Relaxed structures from a DFT study of an adlayer of EtCp on Rh(111)

They can include metastable forms and reference structures, such as a clean host or a free molecule. Learned potentials proposed many of the starting structures, and made any amorphous part.

A slab (C28H36Rh100), relaxed in rev-vdW-DF2 with the first 50 atoms held:
164
Lattice="13.4753 0 0 -6.7377 11.67 0 0 0 27.5" pbc="T T F"
Rh 0 1.556 6
Rh 2.695 1.556 6
Rh 5.39 1.556 6
Rh 8.085 1.556 6
Rh 10.78 1.556 6
Rh -1.347 3.89 6
Rh 1.348 3.89 6
Rh 4.043 3.89 6
Rh 6.738 3.89 6
Rh 9.433 3.89 6
Rh -2.695 6.224 6
Rh 0 6.224 6
Rh 2.695 6.224 6
Rh 5.39 6.224 6
Rh 8.085 6.224 6
Rh -4.043 8.558 6
Rh -1.347 8.558 6
Rh 1.348 8.558 6
Rh 4.043 8.558 6
Rh 6.738 8.558 6
Rh -5.39 10.892 6
Rh -2.695 10.892 6
Rh 0 10.892 6
Rh 2.695 10.892 6
Rh 5.39 10.892 6
Rh 1.348 0.778 8.2
Rh 4.043 0.778 8.2
Rh 6.738 0.778 8.2
Rh 9.433 0.778 8.2
Rh 12.128 0.778 8.2
Rh 0 3.112 8.2
Rh 2.695 3.112 8.2
Rh 5.39 3.112 8.2
Rh 8.085 3.112 8.2
Rh 10.78 3.112 8.2
Rh -1.347 5.446 8.2
Rh 1.348 5.446 8.2
Rh 4.043 5.446 8.2
Rh 6.738 5.446 8.2
Rh 9.433 5.446 8.2
Rh -2.695 7.78 8.2
Rh 0 7.78 8.2
Rh 2.695 7.78 8.2
Rh 5.39 7.78 8.2
Rh 8.085 7.78 8.2
Rh -4.043 10.114 8.2
Rh -1.347 10.114 8.2
Rh 1.348 10.114 8.2
Rh 4.043 10.114 8.2
Rh 6.738 10.114 8.2
Rh -2.694 4.668 10.337
Rh 5.387 0.004 10.377
Rh 1.351 2.334 10.367
Rh 4.044 2.332 10.373
Rh 6.729 2.33 10.384
Rh 9.445 2.32 10.364
Rh 12.121 2.329 10.372
Rh 0.004 4.683 10.373
Rh 2.701 4.689 10.375
Rh 5.387 4.676 10.357
Rh 8.084 4.676 10.371
Rh -1.337 6.998 10.365
Rh 1.352 7.004 10.372
Rh 4.04 7.004 10.393
Rh 6.737 7.001 10.371
Rh 9.418 7 10.374
Rh -2.699 9.345 10.387
Rh 0.01 9.336 10.356
Rh 2.7 9.338 10.394
Rh 5.393 9.329 10.394
Rh 8.066 9.327 10.371
Rh -4.038 11.666 10.374
Rh 1.365 11.653 10.371
Rh 4.045 11.666 10.375
Rh 6.734 11.66 10.361
Rh 0.024 1.575 12.5
Rh 8.077 1.572 12.491
Rh -1.36 3.898 12.507
Rh 1.351 3.865 12.497
Rh 4.043 3.905 12.513
Rh 6.749 3.87 12.505
Rh 9.451 3.898 12.499
Rh -2.698 6.205 12.506
Rh -4.028 8.565 12.506
Rh -1.372 8.551 12.497
Rh 4.042 8.557 12.493
Rh -5.406 10.891 12.514
Rh 0.014 10.88 12.503
Rh 2.682 1.556 12.611
Rh 5.392 6.203 12.585
Rh 1.329 8.565 12.584
Rh 5.412 10.913 12.59
Rh 5.404 1.581 12.698
Rh 10.789 1.591 12.722
Rh -0.032 6.209 12.715
Rh 2.682 6.211 12.722
Rh 8.106 6.2 12.716
Rh 6.754 8.552 12.724
Rh -2.687 10.869 12.705
Rh 2.695 10.906 12.717
C 5.87 6.435 14.623
C 1.299 8.047 14.624
C 4.973 11.236 14.63
C 9.382 0.028 14.741
C 5.508 0.847 14.716
C 11.507 1.029 14.701
C 3.149 1.25 14.66
C 4.499 1.871 14.68
C 1.977 5.772 14.747
C 7.216 5.832 14.688
C 2.457 7.126 14.697
C 0.104 7.187 14.685
C 6.086 7.897 14.695
C 3.619 10.642 14.691
C -1.917 11.206 14.715
C -3.334 11.455 14.684
C 10.098 1.328 14.774
C 0.49 5.8 14.775
H -3.193 6.2 14.848
C 8.221 6.863 14.795
C 7.498 8.16 14.755
H -0.861 7.56 15.036
H 6.501 0.984 15.145
H 12.279 1.704 15.079
H 4.653 2.886 15.056
H -0.076 3.758 15.137
H 7.374 4.815 15.056
H 3.42 7.435 15.102
H 5.337 8.577 15.102
H 3.439 9.642 15.084
H -1.454 10.309 15.131
H -4.08 10.768 15.091
H 8.479 2.673 15.189
H 10.075 3.429 15.208
H 2.544 4.944 15.179
H 5.052 5.966 15.184
H 1.307 8.991 15.183
H 7.92 9.072 15.178
H 5.8 10.784 15.193
H 1.649 11.583 15.178
H 1.118 1.289 15.345
H -1.387 4.925 15.308
H 1.919 2.86 15.367
H -3.1 8.644 15.352
C 9.527 2.518 15.506
C -0.317 4.765 15.521
C 9.533 6.654 15.533
C 2.073 1.791 15.582
C -3.348 7.918 16.145
H 9.363 5.897 16.322
H -2.423 7.684 16.694
H -4.041 8.398 16.853
C 9.598 2.336 17.029
C -0.071 4.826 17.036
C 2.414 1.597 17.068
H 2.553 0.532 17.308
H 3.345 2.123 17.333
H 0.988 4.645 17.277
H 9.041 1.443 17.351
H 10.641 2.219 17.362
H -0.342 5.814 17.439
H 9.169 3.208 17.548
H -0.672 4.067 17.559
H 1.61 1.988 17.709

A slab (C28H36Rh100), relaxed in rev-vdW-DF2 with the first 50 atoms held:
164
Lattice="13.4753 0 0 -6.7377 11.67 0 0 0 27.5" pbc="T T F"
Rh 0 1.556 6
Rh 2.695 1.556 6
Rh 5.39 1.556 6
Rh 8.085 1.556 6
Rh 10.78 1.556 6
Rh -1.347 3.89 6
Rh 1.348 3.89 6
Rh 4.043 3.89 6
Rh 6.738 3.89 6
Rh 9.433 3.89 6
Rh -2.695 6.224 6
Rh 0 6.224 6
Rh 2.695 6.224 6
Rh 5.39 6.224 6
Rh 8.085 6.224 6
Rh -4.043 8.558 6
Rh -1.347 8.558 6
Rh 1.348 8.558 6
Rh 4.043 8.558 6
Rh 6.738 8.558 6
Rh -5.39 10.892 6
Rh -2.695 10.892 6
Rh 0 10.892 6
Rh 2.695 10.892 6
Rh 5.39 10.892 6
Rh 1.348 0.778 8.2
Rh 4.043 0.778 8.2
Rh 6.738 0.778 8.2
Rh 9.433 0.778 8.2
Rh 12.128 0.778 8.2
Rh 0 3.112 8.2
Rh 2.695 3.112 8.2
Rh 5.39 3.112 8.2
Rh 8.085 3.112 8.2
Rh 10.78 3.112 8.2
Rh -1.347 5.446 8.2
Rh 1.348 5.446 8.2
Rh 4.043 5.446 8.2
Rh 6.738 5.446 8.2
Rh 9.433 5.446 8.2
Rh -2.695 7.78 8.2
Rh 0 7.78 8.2
Rh 2.695 7.78 8.2
Rh 5.39 7.78 8.2
Rh 8.085 7.78 8.2
Rh -4.043 10.114 8.2
Rh -1.347 10.114 8.2
Rh 1.348 10.114 8.2
Rh 4.043 10.114 8.2
Rh 6.738 10.114 8.2
Rh -2.694 4.669 10.336
Rh 2.694 0.008 10.38
Rh 5.386 0.004 10.374
Rh 1.359 2.329 10.385
Rh 4.046 2.332 10.374
Rh 6.732 2.33 10.382
Rh 9.444 2.323 10.364
Rh 12.119 2.331 10.371
Rh 0.005 4.682 10.372
Rh 2.7 4.689 10.373
Rh 5.383 4.676 10.36
Rh 8.082 4.678 10.367
Rh -1.336 6.998 10.368
Rh 1.351 7.004 10.374
Rh 4.04 7.006 10.391
Rh 6.736 7.002 10.373
Rh 9.417 7.001 10.372
Rh -2.7 9.338 10.369
Rh 0.011 9.336 10.358
Rh 2.699 9.339 10.395
Rh 5.391 9.331 10.395
Rh 8.064 9.333 10.373
Rh 1.364 11.657 10.367
Rh 4.042 11.667 10.375
Rh 6.728 11.665 10.358
Rh 0.01 1.581 12.502
Rh 8.075 1.572 12.493
Rh -1.367 3.902 12.506
Rh 1.339 3.875 12.497
Rh 4.044 3.909 12.51
Rh 6.756 3.875 12.498
Rh 9.45 3.904 12.498
Rh -2.695 6.21 12.5
Rh -4.025 8.578 12.5
Rh -1.379 8.571 12.5
Rh 4.04 8.559 12.494
Rh -5.412 10.891 12.508
Rh 0.003 10.875 12.504
Rh 5.396 6.204 12.592
Rh 1.316 8.566 12.593
Rh -2.703 10.883 12.606
Rh 5.399 10.916 12.598
Rh 2.679 1.564 12.74
Rh 5.416 1.569 12.689
Rh 10.782 1.594 12.723
Rh -0.035 6.21 12.723
Rh 2.683 6.218 12.712
Rh 8.114 6.209 12.714
Rh 6.75 8.557 12.724
Rh 2.683 10.904 12.713
C 5.892 6.433 14.631
C 1.261 8.026 14.632
C 4.927 11.231 14.635
C -2.684 11.493 14.637
C 9.338 0.042 14.734
C 5.26 0.678 14.676
C 11.47 1.027 14.706
C 3.384 2.094 14.74
C 4.861 2.061 14.715
C 2.026 5.779 14.737
C 7.247 5.847 14.694
C 0.096 7.12 14.705
C 2.453 7.15 14.69
C 6.087 7.9 14.701
C 7.496 8.182 14.744
C 3.567 10.648 14.692
C 2.891 0.742 14.755
C 10.063 1.336 14.77
C 0.541 5.749 14.774
C 8.235 6.896 14.769
H -5.573 11.147 14.931
H 6.219 0.308 15.04
H 12.242 1.699 15.088
H 5.469 2.87 15.124
H 7.425 4.832 15.06
H -0.875 7.456 15.078
H 3.41 7.491 15.082
H 5.329 8.57 15.107
H 3.379 9.653 15.093
H 8.438 2.665 15.198
H 2.827 2.927 15.173
H 10.026 3.44 15.192
H 0.185 3.672 15.166
H -1.263 4.68 15.229
H 2.623 4.978 15.177
H 10.054 5.843 15.21
H 5.079 5.958 15.195
H -3.263 7.604 15.185
H 1.239 8.969 15.192
H 7.93 9.083 15.181
H -2.685 10.547 15.193
H 5.735 10.772 15.215
H 1.602 11.61 15.166
H 0.893 1.162 15.367
C 1.623 0.341 15.457
C 9.491 2.525 15.502
C -0.195 4.653 15.506
C 9.548 6.779 15.504
C -4.889 11.659 16.933
C 9.584 2.354 17.026
C -0.044 4.778 17.03
C 9.355 6.817 17.028
H -4.211 10.799 17.042
H 10.632 2.25 17.346
H 1.014 4.732 17.331
H 8.871 7.754 17.345
H 9.04 1.457 17.36
H -0.453 5.735 17.388
H 8.72 5.982 17.364
H -5.842 11.403 17.421
H 2.294 0.837 17.476
H 9.154 3.225 17.544
H -0.579 3.964 17.543
H -3.153 6.74 17.547

A slab (C28H36Rh100), relaxed in rev-vdW-DF2 with the first 50 atoms held:
164
Lattice="13.4753 0 0 -6.7377 11.67 0 0 0 27.5" pbc="T T F"
Rh 0 1.556 6
Rh 2.695 1.556 6
Rh 5.39 1.556 6
Rh 8.085 1.556 6
Rh 10.78 1.556 6
Rh -1.347 3.89 6
Rh 1.348 3.89 6
Rh 4.043 3.89 6
Rh 6.738 3.89 6
Rh 9.433 3.89 6
Rh -2.695 6.224 6
Rh 0 6.224 6
Rh 2.695 6.224 6
Rh 5.39 6.224 6
Rh 8.085 6.224 6
Rh -4.043 8.558 6
Rh -1.347 8.558 6
Rh 1.348 8.558 6
Rh 4.043 8.558 6
Rh 6.738 8.558 6
Rh -5.39 10.892 6
Rh -2.695 10.892 6
Rh 0 10.892 6
Rh 2.695 10.892 6
Rh 5.39 10.892 6
Rh 1.348 0.778 8.2
Rh 4.043 0.778 8.2
Rh 6.738 0.778 8.2
Rh 9.433 0.778 8.2
Rh 12.128 0.778 8.2
Rh 0 3.112 8.2
Rh 2.695 3.112 8.2
Rh 5.39 3.112 8.2
Rh 8.085 3.112 8.2
Rh 10.78 3.112 8.2
Rh -1.347 5.446 8.2
Rh 1.348 5.446 8.2
Rh 4.043 5.446 8.2
Rh 6.738 5.446 8.2
Rh 9.433 5.446 8.2
Rh -2.695 7.78 8.2
Rh 0 7.78 8.2
Rh 2.695 7.78 8.2
Rh 5.39 7.78 8.2
Rh 8.085 7.78 8.2
Rh -4.043 10.114 8.2
Rh -1.347 10.114 8.2
Rh 1.348 10.114 8.2
Rh 4.043 10.114 8.2
Rh 6.738 10.114 8.2
Rh -2.695 4.667 10.336
Rh 5.387 0.004 10.377
Rh 1.352 2.334 10.367
Rh 4.045 2.332 10.374
Rh 6.728 2.33 10.386
Rh 9.444 2.321 10.365
Rh 12.12 2.329 10.373
Rh 0.004 4.683 10.374
Rh 2.701 4.688 10.375
Rh 5.387 4.677 10.358
Rh 8.083 4.677 10.371
Rh -1.337 6.998 10.363
Rh 1.352 7.003 10.373
Rh 4.04 7.004 10.395
Rh 6.737 7 10.374
Rh 9.418 7 10.371
Rh -2.699 9.345 10.384
Rh 0.011 9.335 10.356
Rh 2.7 9.337 10.394
Rh 5.392 9.329 10.393
Rh 8.065 9.327 10.37
Rh -4.038 11.666 10.374
Rh 1.364 11.654 10.371
Rh 4.044 11.666 10.375
Rh 6.733 11.66 10.36
Rh 0.024 1.575 12.5
Rh 8.077 1.572 12.492
Rh -1.361 3.897 12.507
Rh 1.352 3.864 12.498
Rh 4.044 3.905 12.514
Rh 6.749 3.871 12.507
Rh 9.451 3.9 12.5
Rh -2.695 6.202 12.498
Rh -1.373 8.549 12.495
Rh -4.027 8.563 12.5
Rh 4.042 8.557 12.494
Rh -5.407 10.892 12.512
Rh 0.014 10.879 12.502
Rh 2.682 1.554 12.613
Rh 5.396 6.2 12.594
Rh 1.328 8.564 12.587
Rh 5.41 10.915 12.59
Rh 5.404 1.577 12.703
Rh 10.787 1.592 12.724
Rh -0.035 6.208 12.717
Rh 2.681 6.21 12.725
Rh 8.111 6.205 12.72
Rh 6.751 8.556 12.719
Rh -2.689 10.865 12.699
Rh 2.694 10.905 12.716
C 5.891 6.433 14.633
C 1.291 8.041 14.628
C 4.969 11.234 14.631
C 9.377 0.027 14.741
C 5.504 0.821 14.717
C 11.503 1.027 14.703
C 3.146 1.228 14.663
C 4.496 1.847 14.685
C 1.969 5.766 14.748
C 7.253 5.862 14.702
C 2.449 7.12 14.7
C 0.095 7.181 14.69
C 6.07 7.901 14.697
C 7.475 8.201 14.742
C 3.613 10.641 14.691
C -1.923 11.181 14.711
C -3.339 11.431 14.682
C 10.094 1.327 14.776
C 0.482 5.794 14.777
C 8.228 6.923 14.774
H -0.87 7.55 15.048
H 6.497 0.957 15.147
H 12.275 1.701 15.082
H 4.652 2.86 15.066
H -0.081 3.751 15.137
H 7.438 4.851 15.074
H 3.412 7.428 15.106
H 5.304 8.565 15.095
H 3.432 9.642 15.084
H -1.464 10.279 15.121
H -4.084 10.74 15.084
H 8.476 2.674 15.19
H 10.075 3.426 15.215
H 2.536 4.938 15.179
H 10.051 5.883 15.212
H 5.082 5.95 15.195
H -3.273 7.644 15.191
H 1.3 8.985 15.187
H 7.889 9.114 15.178
H 5.794 10.781 15.195
H 1.644 11.583 15.177
H 1.114 1.27 15.348
H -1.395 4.917 15.299
H 1.917 2.84 15.368
C 9.523 2.516 15.509
C -0.326 4.758 15.519
C -3.933 6.816 15.509
C 2.07 1.772 15.585
C 9.59 2.332 17.033
C -0.088 4.819 17.035
C 9.351 6.848 17.033
C 2.411 1.58 17.07
H 2.547 0.515 17.313
H 3.342 2.104 17.335
H 0.969 4.636 17.283
H 9.03 1.44 17.353
H 10.632 2.211 17.368
H -0.359 5.809 17.435
H 8.721 6.009 17.367
H 8.864 7.781 17.354
H -3.155 6.774 17.549
H 9.164 3.205 17.551
H -0.694 4.062 17.556
H 1.606 1.973 17.711

A slab (C28H36Rh100), relaxed in rev-vdW-DF2 with the first 50 atoms held:
164
Lattice="13.4753 0 0 -6.7377 11.67 0 0 0 27.5" pbc="T T F"
Rh 0 1.556 6
Rh 2.695 1.556 6
Rh 5.39 1.556 6
Rh 8.085 1.556 6
Rh 10.78 1.556 6
Rh -1.347 3.89 6
Rh 1.348 3.89 6
Rh 4.043 3.89 6
Rh 6.738 3.89 6
Rh 9.433 3.89 6
Rh -2.695 6.224 6
Rh 0 6.224 6
Rh 2.695 6.224 6
Rh 5.39 6.224 6
Rh 8.085 6.224 6
Rh -4.043 8.558 6
Rh -1.347 8.558 6
Rh 1.348 8.558 6
Rh 4.043 8.558 6
Rh 6.738 8.558 6
Rh -5.39 10.892 6
Rh -2.695 10.892 6
Rh 0 10.892 6
Rh 2.695 10.892 6
Rh 5.39 10.892 6
Rh 1.348 0.778 8.2
Rh 4.043 0.778 8.2
Rh 6.738 0.778 8.2
Rh 9.433 0.778 8.2
Rh 12.128 0.778 8.2
Rh 0 3.112 8.2
Rh 2.695 3.112 8.2
Rh 5.39 3.112 8.2
Rh 8.085 3.112 8.2
Rh 10.78 3.112 8.2
Rh -1.347 5.446 8.2
Rh 1.348 5.446 8.2
Rh 4.043 5.446 8.2
Rh 6.738 5.446 8.2
Rh 9.433 5.446 8.2
Rh -2.695 7.78 8.2
Rh 0 7.78 8.2
Rh 2.695 7.78 8.2
Rh 5.39 7.78 8.2
Rh 8.085 7.78 8.2
Rh -4.043 10.114 8.2
Rh -1.347 10.114 8.2
Rh 1.348 10.114 8.2
Rh 4.043 10.114 8.2
Rh 6.738 10.114 8.2
Rh -2.694 4.667 10.336
Rh 2.698 0.002 10.384
Rh 5.386 -0.001 10.369
Rh 1.363 2.327 10.389
Rh 4.04 2.334 10.372
Rh 6.74 2.336 10.363
Rh 9.445 2.323 10.364
Rh 12.12 2.327 10.373
Rh 0.004 4.679 10.374
Rh 2.696 4.687 10.372
Rh 5.383 4.677 10.361
Rh 8.082 4.681 10.371
Rh -1.339 6.996 10.365
Rh 1.35 7.001 10.374
Rh 4.037 7.003 10.393
Rh 6.735 7.002 10.374
Rh 9.416 7.002 10.371
Rh -2.699 9.346 10.386
Rh 0.009 9.331 10.354
Rh 2.697 9.336 10.395
Rh 5.389 9.331 10.394
Rh 8.064 9.331 10.372
Rh 1.361 11.653 10.367
Rh 4.042 11.666 10.375
Rh 6.731 11.661 10.361
Rh 0.011 1.575 12.501
Rh 8.063 1.569 12.489
Rh -1.37 3.894 12.506
Rh 1.345 3.867 12.504
Rh 4.045 3.904 12.514
Rh 6.742 3.865 12.5
Rh 9.444 3.901 12.5
Rh -2.701 6.202 12.499
Rh -4.029 8.563 12.499
Rh -1.376 8.552 12.499
Rh 4.035 8.557 12.494
Rh -5.414 10.89 12.512
Rh 0.006 10.876 12.5
Rh 5.407 1.568 12.568
Rh 5.392 6.198 12.592
Rh 1.32 8.557 12.593
Rh 5.395 10.913 12.604
Rh 10.776 1.589 12.724
Rh -0.042 6.204 12.719
Rh 2.676 6.208 12.723
Rh 8.106 6.207 12.722
Rh 6.743 8.557 12.716
Rh -2.689 10.87 12.707
Rh 2.676 10.9 12.705
Rh 2.688 1.56 12.755
C 5.025 1.274 14.615
C 5.885 6.43 14.631
C 1.274 8.018 14.632
C 4.884 11.215 14.637
C 9.298 0.044 14.726
C 11.439 1.012 14.711
C 3.672 1.857 14.71
C 1.965 5.747 14.743
C 7.252 5.87 14.703
C 2.439 7.104 14.702
C 0.083 7.151 14.697
C 6.052 7.899 14.692
C 7.454 8.212 14.742
C 3.519 10.643 14.689
C -3.307 11.19 14.745
C -1.901 11.478 14.673
C 2.691 0.807 14.801
C 10.034 1.332 14.767
C 0.48 5.767 14.775
C 8.218 6.938 14.775
H -1.118 10.799 15.022
H 5.862 1.744 15.144
H 12.212 1.675 15.102
H 3.506 2.865 15.099
H -0.051 3.716 15.097
H 7.443 4.862 15.079
H 3.399 7.416 15.111
H -0.883 7.516 15.058
H 5.277 8.558 15.083
H 3.325 9.648 15.088
H 1.551 11.625 15.136
H 0.7 0.167 15.233
H 8.422 2.681 15.19
H 10.02 3.437 15.188
H 2.532 4.918 15.175
H 5.079 5.941 15.191
H 10.041 5.903 15.227
H -3.279 7.661 15.183
H 1.276 8.959 15.196
H 7.858 9.13 15.176
H -3.716 10.277 15.184
H 5.681 10.744 15.225
H -1.383 4.855 15.298
H 0.961 1.907 15.39
C 9.473 2.528 15.496
C -0.31 4.709 15.506
C -3.943 6.84 15.511
C 1.416 0.924 15.592
C 9.56 2.356 17.021
C -0.058 4.737 17.021
C 9.341 6.893 17.035
C 1.649 0.755 17.1
H 10.606 2.241 17.344
H 1.003 4.553 17.254
H 8.856 7.831 17.344
H -4.654 11.439 17.33
H 9.006 1.465 17.353
H -0.331 5.714 17.448
H 8.71 6.059 17.38
H 2.339 1.523 17.481
H 9.138 3.232 17.537
H -0.654 3.963 17.529
H -3.165 6.825 17.552
H 0.701 0.843 17.652

A slab (C35H45Rh100), relaxed in rev-vdW-DF2 with the first 50 atoms held:
180
Lattice="13.4753 0 0 -6.7377 11.67 0 0 0 27.5" pbc="T T F"
Rh 0 1.556 6
Rh 2.695 1.556 6
Rh 5.39 1.556 6
Rh 8.085 1.556 6
Rh 10.78 1.556 6
Rh -1.347 3.89 6
Rh 1.348 3.89 6
Rh 4.043 3.89 6
Rh 6.738 3.89 6
Rh 9.433 3.89 6
Rh -2.695 6.224 6
Rh 0 6.224 6
Rh 2.695 6.224 6
Rh 5.39 6.224 6
Rh 8.085 6.224 6
Rh -4.043 8.558 6
Rh -1.347 8.558 6
Rh 1.348 8.558 6
Rh 4.043 8.558 6
Rh 6.738 8.558 6
Rh -5.39 10.892 6
Rh -2.695 10.892 6
Rh 0 10.892 6
Rh 2.695 10.892 6
Rh 5.39 10.892 6
Rh 1.348 0.778 8.2
Rh 4.043 0.778 8.2
Rh 6.738 0.778 8.2
Rh 9.433 0.778 8.2
Rh 12.128 0.778 8.2
Rh 0 3.112 8.2
Rh 2.695 3.112 8.2
Rh 5.39 3.112 8.2
Rh 8.085 3.112 8.2
Rh 10.78 3.112 8.2
Rh -1.347 5.446 8.2
Rh 1.348 5.446 8.2
Rh 4.043 5.446 8.2
Rh 6.738 5.446 8.2
Rh 9.433 5.446 8.2
Rh -2.695 7.78 8.2
Rh 0 7.78 8.2
Rh 2.695 7.78 8.2
Rh 5.39 7.78 8.2
Rh 8.085 7.78 8.2
Rh -4.043 10.114 8.2
Rh -1.347 10.114 8.2
Rh 1.348 10.114 8.2
Rh 4.043 10.114 8.2
Rh 6.738 10.114 8.2
Rh 9.423 2.329 10.348
Rh 5.384 0.009 10.39
Rh -1.352 2.348 10.355
Rh 1.351 2.345 10.371
Rh 4.066 2.329 10.362
Rh 6.735 2.336 10.367
Rh -2.684 4.663 10.382
Rh -0.001 4.67 10.375
Rh 2.693 4.661 10.372
Rh 5.407 4.672 10.4
Rh 8.075 4.673 10.366
Rh -4.044 7.014 10.373
Rh -1.343 7.01 10.39
Rh 1.338 6.995 10.36
Rh 4.044 7.003 10.375
Rh 6.723 7.011 10.365
Rh -2.694 9.337 10.37
Rh -0.021 9.327 10.383
Rh 2.704 9.324 10.381
Rh 5.382 9.349 10.411
Rh 8.078 9.326 10.367
Rh -4.037 11.664 10.356
Rh 1.343 11.666 10.368
Rh 4.053 11.661 10.362
Rh 6.735 11.664 10.377
Rh 2.705 1.549 12.496
Rh 0.017 1.553 12.479
Rh 10.751 1.564 12.476
Rh 4.026 3.876 12.492
Rh 9.439 3.894 12.499
Rh -2.721 6.209 12.495
Rh 2.682 6.219 12.488
Rh 8.088 6.213 12.5
Rh 1.331 8.555 12.512
Rh -5.405 10.906 12.496
Rh 0.018 10.869 12.5
Rh 2.696 10.881 12.519
Rh 8.094 1.523 12.573
Rh -0.009 6.222 12.621
Rh -4.072 8.559 12.615
Rh 6.713 8.565 12.57
Rh -2.689 10.908 12.586
Rh 5.385 1.556 12.735
Rh -1.376 3.882 12.74
Rh 1.36 3.885 12.688
Rh 6.752 3.883 12.695
Rh 5.384 6.205 12.668
Rh 4.001 8.563 12.717
Rh 5.403 10.953 12.735
Rh -1.357 8.555 12.771
H -0.346 0.957 14.408
C 7.664 1.685 14.621
C 6.084 6.789 14.648
C 6.233 8.254 14.607
C -3.962 9.65 14.592
C -2.694 10.392 14.628
H 10.397 1.058 14.681
C 6.261 1.226 14.702
C 7.606 3.154 14.67
C -0.682 3.335 14.735
C 0.787 3.37 14.708
C 6.234 3.563 14.744
C 1.176 4.753 14.683
C -0.037 5.603 14.658
C 4.68 6.458 14.692
C -2.242 8.084 14.738
C -3.702 8.239 14.676
C 4.865 8.791 14.698
C 12.482 0.143 14.805
C 5.379 2.358 14.787
C -1.197 4.669 14.774
C 3.917 7.725 14.755
C -1.616 9.376 14.785
H -4.91 10.116 14.859
H 8.442 3.768 15.007
H 6.893 6.148 15.004
H 1.809 7.364 15.011
H 6.011 0.251 15.103
H 1.389 2.555 15.111
H 2.128 5.126 15.061
H 4.278 5.533 15.107
H -3.112 5.674 15.114
H 9.085 7.502 15.096
H 4.624 9.761 15.112
H 8.437 1.14 15.172
H -1.24 2.51 15.176
H 3.521 3.307 15.217
H 5.913 4.472 15.243
H -1.779 7.215 15.186
H 7.03 8.73 15.183
H 0.323 10.301 15.167
H -2.662 11.324 15.197
C 11.125 0.479 15.26
H 3.437 1.552 15.272
H -0.02 6.519 15.258
C 4.076 2.41 15.542
H 10.435 3.969 15.525
C 2.632 7.89 15.519
H 2.376 8.962 15.494
C -2.464 4.907 15.568
H 0.179 8.618 15.605
C -0.37 9.569 15.617
H -6.065 10.89 16.046
C 6.36 11.16 15.958
C 4.193 11.632 16.519
C -2.168 5.242 17.038
H 2.958 6.337 17.038
C 2.747 7.416 16.975
C 5.438 11.037 16.973
H 10.003 -0.001 17.094
C 4.291 2.457 17.062
H -1.611 6.186 17.141
C -0.689 9.948 17.07
H -1.206 10.917 17.138
H 4.816 1.556 17.416
H 4.897 3.33 17.35
H -1.566 4.446 17.502
H 1.808 7.603 17.519
H 3.557 7.948 17.496
H -1.34 9.192 17.538
H 3.328 2.521 17.59
H 10.372 5.341 17.608
H 0.236 10.019 17.663
C 5.663 10.441 18.328
H 6.676 10.009 18.37
H 4.96 9.601 18.485
H 12.931 0.617 19.36
H 11.205 0.213 19.457
C 5.481 11.455 19.466
H 5.641 10.985 20.448
